Relaxed surfaces of TiZn3 (Pm-3m)

Miller indices refer to the conventional cell with roughly a = 3.9 Å. A slab's termination, or an adsorbate's site, needn't be the most stable one. Unless it was free, the lattice is the bulk crystal's, which may come from another functional.

A (111) slab (6 Ti and 18 Zn atoms), relaxed in r2SCAN:
24
Lattice="5.4917 0 0 -2.7458 4.7559 0 0 0 25.9098" pbc="T T F"
Zn 2.746 0.066 7.26
Zn 1.43 2.345 7.26
Zn 4.061 2.345 7.26
Ti 0 0 7.549
Ti 0 3.171 9.401
Zn 1.399 0.808 9.662
Zn 4.093 0.808 9.662
Zn 2.746 3.14 9.662
Zn 0 1.619 11.798
Zn -1.344 3.946 11.798
Zn 1.344 3.946 11.798
Ti 2.746 1.585 11.943
Ti 0 0 13.966
Zn -1.344 2.395 14.112
Zn 1.344 2.395 14.112
Zn 0 4.722 14.112
Zn 1.346 0.777 16.248
Zn 4.145 0.777 16.248
Zn 2.746 3.201 16.248
Ti 0 3.171 16.509
Ti 2.746 1.585 18.36
Zn 0 1.519 18.65
Zn -1.43 3.996 18.65
Zn 1.43 3.996 18.65

A (100) slab (6 Ti and 18 Zn atoms), relaxed in r2SCAN with the first 8 atoms held:
24
Lattice="5.4917 0 0 0 5.4917 0 0 0 24.408" pbc="T T F"
Zn 1.373 1.373 11.233
Zn 4.119 1.373 11.233
Zn 1.373 4.119 11.233
Zn 4.119 4.119 11.233
Ti 0 0 13.175
Zn 2.746 0 13.175
Zn 0 2.746 13.175
Ti 2.746 2.746 13.175
Zn 1.373 1.373 7.49
Zn 4.119 1.373 7.49
Zn 1.373 4.119 7.49
Zn 4.119 4.119 7.49
Ti 0 0 9.272
Ti 2.746 2.746 9.272
Zn 2.746 0 9.371
Zn 0 2.746 9.371
Zn 1.373 1.373 15.119
Zn 4.119 1.373 15.119
Zn 1.373 4.119 15.119
Zn 4.119 4.119 15.119
Ti 0 0 17.038
Ti 2.746 2.746 17.038
Zn 2.746 0 17.063
Zn 0 2.746 17.063

A (110) slab (8 Ti and 24 Zn atoms), relaxed in r2SCAN:
32
Lattice="5.4917 0 0 0 7.7664 0 0 0 25.6833" pbc="T T F"
Zn 1.274 1.941 7.472
Zn 4.218 1.941 7.472
Zn 0 3.909 8.667
Zn 0 7.741 8.668
Ti 2.746 0.141 8.802
Ti 2.746 3.742 8.802
Zn 1.386 5.825 9.93
Zn 4.106 5.825 9.93
Zn 1.371 1.942 10.227
Zn 4.121 1.942 10.227
Ti 0 3.935 11.435
Ti 0 7.715 11.435
Zn 2.746 3.898 11.509
Zn 2.746 7.751 11.508
Zn 1.404 5.825 12.792
Zn 4.088 5.825 12.792
Zn 1.342 1.942 12.891
Zn 4.15 1.942 12.891
Zn 0 0.015 14.175
Ti 2.746 0.052 14.248
Ti 2.746 3.832 14.249
Zn 0 3.868 14.175
Zn 1.375 5.825 15.457
Zn 4.117 5.825 15.457
Zn 1.36 1.942 15.753
Zn 4.131 1.942 15.753
Ti 0 4.024 16.882
Ti 0 7.625 16.882
Zn 2.746 0.025 17.016
Zn 2.746 3.858 17.016
Zn 1.472 5.825 18.211
Zn 4.019 5.825 18.211

A (211) slab (14 Ti and 42 Zn atoms), relaxed in r2SCAN:
56
Lattice="5.4917 0 0 0 13.4518 0 0 0 25.7971" pbc="T T F"
Zn 1.43 8.822 7.47
Zn 4.062 8.822 7.47
Zn 0 6.564 8.157
Ti 2.746 0.004 8.296
Ti 2.746 6.665 8.281
Zn 0 13.273 8.279
Zn 1.358 11.113 8.833
Zn 4.133 11.113 8.833
Zn 1.31 4.419 8.895
Zn 4.182 4.419 8.895
Zn 2.746 2.265 9.694
Ti 0 8.89 9.728
Ti 0 2.155 9.768
Zn 2.746 8.923 9.839
Zn 1.4 0.002 10.58
Zn 4.092 0.002 10.58
Zn 1.363 6.701 10.567
Zn 4.129 6.701 10.567
Ti 2.746 4.468 11.23
Zn 0 4.454 11.325
Zn 0 11.191 11.288
Ti 2.746 11.201 11.261
Zn 1.391 2.254 12.143
Zn 4.101 2.254 12.143
Zn 1.375 8.973 12.134
Zn 4.116 8.973 12.134
Ti 0 0.004 12.886
Zn 2.746 0.001 12.92
Ti 0 6.722 12.911
Zn 2.746 6.725 12.877
Zn 1.391 4.472 13.655
Zn 4.101 4.472 13.655
Zn 1.375 11.205 13.663
Zn 4.116 11.205 13.663
Zn 0 2.272 14.473
Zn 0 8.987 14.509
Ti 2.746 8.977 14.535
Ti 2.746 2.258 14.568
Zn 1.363 0.025 15.23
Zn 4.129 0.025 15.23
Zn 1.4 6.724 15.217
Zn 4.092 6.724 15.217
Ti 0 4.571 16.03
Zn 2.746 11.255 15.958
Zn 2.746 4.461 16.103
Ti 0 11.288 16.069
Zn 1.309 2.307 16.902
Zn 4.182 2.307 16.902
Zn 1.359 9.065 16.965
Zn 4.133 9.065 16.965
Ti 2.746 0.061 17.516
Ti 2.746 6.722 17.501
Zn 0 6.905 17.519
Zn 0 0.162 17.64
Zn 1.43 11.355 18.327
Zn 4.062 11.355 18.327
